Relaxed surfaces of SmMoO4Cl (C2/m)

Miller indices refer to the conventional cell with roughly a = 10.5 Å, b = 7.5 Å, c = 7.0 Å, beta = 106.8°. A slab's termination, or an adsorbate's site, needn't be the most stable one. Unless it was free, the lattice is the bulk crystal's, which may come from another functional.

A (001) slab (4 Cl, 4 Mo, 16 O and 4 Sm atoms), relaxed in r2SCAN:
28
Lattice="6.369 0 0 -2.0937 6.015 0 0 0 29.0876" pbc="T T F"
O 4.601 1.257 7.835
Mo 4.433 1.376 9.502
Cl -0.86 5.138 9.59
O 3.008 2.389 9.855
O -0.383 1.97 10.256
O 2.289 5.729 10.256
Sm 1.222 3.658 10.636
Sm 6.276 0.066 11.909
O 1.531 1.758 12.302
O 3.118 3.991 12.302
O 4.411 1.392 12.567
Cl -0.028 4.547 12.863
Mo 3.043 2.364 13.05
O 6.228 0.1 14.304
O 2.948 2.431 14.784
Mo 6.133 0.168 16.038
Cl 0.742 4 16.225
O 4.766 1.14 16.521
O 1.276 0.773 16.786
O 3.965 4.555 16.786
Sm 2.901 2.465 17.179
Sm -0.508 4.888 18.452
O 3.191 0.562 18.832
O 4.794 2.817 18.832
O 6.169 0.142 19.233
Cl 1.574 3.408 19.497
Mo 4.743 1.155 19.585
O 4.575 1.275 21.252

A (010) slab (6 Cl, 6 Mo, 24 O and 6 Sm atoms), relaxed in r2SCAN:
42
Lattice="6.9177 0 0 3.0083 9.9372 0 0 0 25.5821" pbc="T T F"
O 6.539 1.926 7.801
O 3.387 8.011 7.801
O 3.848 2.088 8.934
Cl 6.807 4.902 8.923
Cl 3.119 5.035 8.923
O 6.078 7.849 8.934
O 1.575 0.351 9.115
Mo 5.468 1.406 9.078
Mo 4.458 8.531 9.078
O 8.351 9.586 9.115
Sm 1.571 2.703 9.157
Sm 8.355 7.234 9.157
O 6.428 2.018 10.488
O 3.498 7.919 10.488
O 1.945 3.016 11.411
O 7.981 6.922 11.411
Cl 1.683 0.122 12.791
Sm 6.781 2.198 12.791
O 4.521 2.931 12.791
Mo 2.924 3.608 12.791
O 6.893 4.587 12.791
O 3.033 5.35 12.791
Mo 7.002 6.33 12.791
O 5.405 7.006 12.791
Sm 3.145 7.74 12.791
Cl 8.243 9.815 12.791
O 1.945 3.016 14.171
O 7.981 6.922 14.171
O 6.428 2.018 15.094
O 3.498 7.919 15.094
Sm 1.571 2.703 16.425
Sm 8.355 7.234 16.425
O 1.575 0.351 16.467
Mo 5.468 1.406 16.504
Mo 4.458 8.531 16.504
O 8.351 9.586 16.467
O 3.848 2.088 16.648
O 6.078 7.849 16.648
Cl 6.807 4.902 16.659
Cl 3.119 5.035 16.659
O 6.539 1.926 17.781
O 3.387 8.011 17.781

A (20-1) slab (6 Cl, 6 Mo, 24 O and 6 Sm atoms), relaxed in r2SCAN:
42
Lattice="7.3796 0 0 -3.6898 7.3481 0 0 0 27.9343" pbc="T T F"
Cl 3.69 6.317 8.02
O 0 6.687 8.034
Sm 0 1.656 8.232
O 2.236 1.886 8.161
O 5.144 1.886 8.161
O 0 3.911 8.528
Mo 3.69 2.036 9.166
Mo 0 5.521 9.269
O 3.69 3.663 9.82
O -1.385 5.776 10.401
O 1.385 5.776 10.401
O 3.69 0.923 10.532
Cl 0 1.222 10.771
Sm 3.69 5.716 10.866
Sm 0 6.703 12.361
O 3.69 4.21 12.634
Cl 0 3.968 12.762
O -2.316 6.736 12.85
O 2.316 6.736 12.85
O 3.69 1.471 13.418
Mo 3.69 7.079 13.937
Mo 3.69 3.114 13.997
O 0 1.375 14.516
O 2.316 3.457 15.084
O 5.063 3.457 15.084
Cl 0 6.225 15.173
O 3.69 5.983 15.3
Sm 0 3.49 15.573
Sm 3.69 4.477 17.068
Cl 3.69 1.623 17.163
O 0 1.922 17.403
O -1.385 4.418 17.533
O 1.385 4.418 17.533
O 3.69 6.53 18.115
Mo 0 4.672 18.665
Mo 0 0.809 18.769
O 0 6.282 19.407
Sm 3.69 1.189 19.702
O 1.454 0.959 19.774
O 5.925 0.959 19.774
O 0 3.506 19.901
Cl 3.69 3.876 19.914

A (110) slab (4 Cl, 4 Mo, 16 O and 4 Sm atoms), relaxed in r2SCAN:
28
Lattice="6.369 0 0 -1.6337 6.7221 0 0 0 27.1856" pbc="T T F"
Cl 0.25 5.622 7.15
O 4.986 0.047 8.406
Sm 5.06 5.161 9.085
O 5.169 2.836 9.219
Mo 4.996 1.156 9.746
O 3.173 4.64 10.408
O 0.125 0.504 10.534
O 3.56 0.933 10.747
O 0.345 5.152 10.705
Mo 1.821 4.513 11.489
O 1.671 2.848 11.969
Sm 1.726 0.529 12.252
O 1.98 5.627 12.877
Cl -1.137 5.135 13.526
Cl 5.872 1.587 13.66
O 2.755 1.095 14.309
Sm 3.009 6.193 14.934
O 3.064 3.874 15.216
Mo 2.914 2.209 15.696
O 1.175 5.789 16.438
O 4.391 1.57 16.48
O 4.61 6.218 16.652
O 1.563 2.082 16.778
Mo -0.261 5.566 17.44
O -0.433 3.886 17.967
Sm -0.325 1.561 18.101
O -0.251 6.675 18.78
Cl 4.485 1.1 20.035

A (001) slab (6 Cl, 6 Mo, 24 O and 6 Sm atoms), relaxed in r2SCAN with the first 16 atoms held:
42
Lattice="6.369 0 0 -2.0937 6.015 0 0 0 35.7086" pbc="T T F"
O 6.278 0.064 14.351
O 2.898 2.467 14.737
Mo 6.131 0.169 16.082
Cl 0.697 4.031 16.28
O 4.746 1.154 16.495
O 1.25 0.794 16.852
O 3.936 4.573 16.852
Sm 2.877 2.482 17.11
Sm -0.529 4.903 18.599
O 3.191 0.576 18.856
O 4.78 2.812 18.856
O 6.064 0.217 19.213
Cl 1.651 3.354 19.429
Mo 4.68 1.201 19.626
O -0.551 4.918 20.972
O 4.532 1.306 21.358
O 4.624 1.24 7.818
Mo 4.448 1.365 9.484
Cl -0.861 5.139 9.587
O 3.022 2.379 9.832
O -0.377 1.965 10.248
O 2.296 5.725 10.248
Sm 1.23 3.652 10.603
Sm 6.286 0.059 11.923
O 1.549 1.742 12.257
O 3.139 3.979 12.257
O 4.432 1.376 12.589
Cl -0.004 4.53 12.846
Mo 3.051 2.358 13.012
Mo -0.703 5.027 22.697
Cl 2.352 2.855 22.863
O -2.085 6.009 23.12
O -0.792 3.406 23.451
O 0.798 5.643 23.451
Sm 4.524 1.311 23.786
Sm 1.117 3.733 25.106
O 0.052 1.66 25.461
O 2.725 5.42 25.461
O -0.675 5.006 25.877
Cl 3.208 2.246 26.122
Mo 6.362 0.005 26.224
O 6.186 0.13 27.891

A (001) slab (4 Cl, 4 Mo, 16 O and 4 Sm atoms), relaxed in r2SCAN+rVV10:
28
Lattice="6.346 0 0 -2.0981 5.9892 0 0 0 29.0387" pbc="T T F"
O 4.571 1.259 7.829
Mo 4.411 1.373 9.497
Cl -0.868 5.117 9.578
O 2.988 2.382 9.861
O -0.379 1.962 10.243
O 2.271 5.698 10.243
Sm 1.207 3.645 10.638
Sm 6.259 0.062 11.887
O 1.517 1.749 12.294
O 3.099 3.979 12.294
O 4.398 1.381 12.533
Cl -0.037 4.527 12.866
Mo 3.035 2.349 13.034
O 6.197 0.106 14.271
O 2.953 2.407 14.767
Mo 6.115 0.164 16.005
Cl 0.742 3.975 16.172
O 4.751 1.131 16.506
O 1.286 0.763 16.745
O 3.953 4.523 16.745
Sm 2.891 2.451 17.152
Sm -0.502 4.857 18.401
O 3.182 0.551 18.795
O 4.78 2.804 18.795
O 6.162 0.131 19.178
Mo 4.739 1.14 19.542
Cl 1.573 3.385 19.461
O 4.579 1.254 21.21

A (010) slab (6 Cl, 6 Mo, 24 O and 6 Sm atoms), relaxed in r2SCAN+rVV10:
42
Lattice="6.8839 0 0 3.0123 9.9045 0 0 0 25.5365" pbc="T T F"
O 6.513 1.919 7.789
O 3.383 7.986 7.789
O 3.827 2.082 8.919
O 6.069 7.823 8.919
Cl 6.766 4.887 8.953
Cl 3.131 5.017 8.953
O 1.564 0.356 9.117
Mo 5.445 1.4 9.069
Sm 1.565 2.7 9.146
Sm 8.332 7.205 9.146
Mo 4.452 8.504 9.069
O 8.332 9.549 9.117
O 6.403 2.017 10.475
O 3.494 7.887 10.475
O 1.947 2.994 11.393
O 7.949 6.911 11.393
Cl 1.692 0.107 12.768
Sm 6.769 2.184 12.768
O 4.522 2.934 12.768
Mo 2.922 3.599 12.768
O 6.881 4.563 12.768
O 3.015 5.342 12.768
Mo 6.975 6.305 12.768
O 5.374 6.971 12.768
Sm 3.128 7.721 12.768
Cl 8.205 9.797 12.768
O 1.947 2.994 14.144
O 7.949 6.911 14.144
O 6.403 2.017 15.062
O 3.494 7.887 15.062
O 1.564 0.356 16.419
Sm 1.565 2.7 16.39
Sm 8.332 7.205 16.39
O 8.332 9.549 16.419
Mo 5.445 1.4 16.467
Mo 4.452 8.504 16.467
O 3.827 2.082 16.617
Cl 6.766 4.887 16.583
Cl 3.131 5.017 16.583
O 6.069 7.823 16.617
O 6.513 1.919 17.747
O 3.383 7.986 17.747

A (20-1) slab (6 Cl, 6 Mo, 24 O and 6 Sm atoms), relaxed in r2SCAN+rVV10:
42
Lattice="7.3427 0 0 -3.6713 7.3106 0 0 0 27.904" pbc="T T F"
Cl 3.671 6.264 8.03
O 0 6.681 8.032
O 2.223 1.88 8.15
O 5.12 1.88 8.15
Sm 0 1.637 8.234
O 0 3.895 8.505
Mo 3.671 2.019 9.163
Mo 0 5.499 9.256
O 3.671 3.639 9.825
O -1.38 5.74 10.394
O 1.38 5.74 10.394
O 3.671 0.903 10.528
Cl 0 1.233 10.777
Sm 3.671 5.694 10.865
Sm 0 6.653 12.346
O 3.671 4.185 12.619
Cl 0 3.929 12.747
O -2.302 6.694 12.834
O 2.302 6.694 12.834
O 3.671 1.446 13.401
Mo 3.671 7.04 13.925
Mo 3.671 3.088 13.979
O 0 1.371 14.503
O 2.302 3.433 15.07
O 5.041 3.433 15.07
Cl 0 6.199 15.157
O 3.671 5.943 15.285
Sm 0 3.475 15.558
Sm 3.671 4.434 17.039
Cl 3.671 1.584 17.127
O 0 1.914 17.376
O -1.38 4.387 17.51
O 1.38 4.387 17.51
O 3.671 6.488 18.079
Mo 0 4.629 18.648
Mo 0 0.799 18.741
O 0 6.233 19.399
Sm 3.671 1.18 19.67
O 1.449 0.937 19.754
O 5.894 0.937 19.754
O 0 3.447 19.872
Cl 3.671 3.864 19.874

A (110) slab (4 Cl, 4 Mo, 16 O and 4 Sm atoms), relaxed in r2SCAN+rVV10:
28
Lattice="6.346 0 0 -1.6338 6.6872 0 0 0 27.1451" pbc="T T F"
Cl 0.38 5.636 7.242
O 5.003 0.018 8.368
Sm 5.065 5.11 9.076
O 5.16 2.795 9.199
Mo 4.98 1.113 9.718
O 3.166 4.604 10.382
O 0.125 0.462 10.521
O 3.526 0.88 10.69
O 0.327 5.064 10.735
Mo 1.836 4.471 11.491
O 1.731 2.814 12.007
Sm 1.722 0.497 12.235
O 1.997 5.616 12.85
Cl 5.806 1.585 13.555
Cl -1.094 5.102 13.59
O 2.715 1.071 14.295
Sm 2.99 6.19 14.91
O 2.981 3.873 15.138
Mo 2.876 2.217 15.654
O 4.385 1.623 16.41
O 1.186 5.807 16.455
O 4.587 6.226 16.624
O 1.546 2.083 16.763
Mo -0.268 5.575 17.427
O -0.448 3.893 17.946
Sm -0.353 1.577 18.07
O -0.29 6.669 18.778
Cl 4.332 1.051 19.904

A (001) slab (6 Cl, 6 Mo, 24 O and 6 Sm atoms), relaxed in r2SCAN+rVV10 with the first 16 atoms held:
42
Lattice="6.346 0 0 -2.0981 5.9892 0 0 0 35.6248" pbc="T T F"
O 6.254 0.065 14.316
O 2.895 2.448 14.723
Mo 6.11 0.167 16.046
Cl 0.696 4.008 16.225
O 4.727 1.148 16.468
O 1.255 0.785 16.813
O 3.922 4.545 16.813
Sm 2.866 2.468 17.087
Sm -0.527 4.875 18.538
O 3.182 0.568 18.811
O 4.763 2.798 18.811
O 6.056 0.205 19.157
Cl 1.643 3.335 19.399
Mo 4.673 1.186 19.579
O -0.556 4.895 20.902
O 4.529 1.289 21.309
O 4.591 1.245 7.817
Mo 4.424 1.363 9.484
Cl -0.87 5.118 9.577
O 3 2.373 9.845
O -0.375 1.958 10.241
O 2.276 5.696 10.241
Sm 1.213 3.641 10.611
Sm 6.269 0.055 11.902
O 1.535 1.733 12.252
O 3.12 3.967 12.252
O 4.421 1.365 12.565
Cl -0.012 4.51 12.853
Mo 3.041 2.344 12.999
Mo -0.702 4.999 22.626
Cl 2.352 2.833 22.772
O -2.082 5.978 23.059
O -0.781 3.376 23.373
O 0.804 5.61 23.373
Sm 4.515 1.299 23.722
Sm 1.126 3.702 25.014
O 0.063 1.647 25.384
O 2.714 5.385 25.384
O -0.661 4.97 25.779
Cl 3.209 2.225 26.048
Mo -2.085 5.98 26.14
O 6.193 0.109 27.808
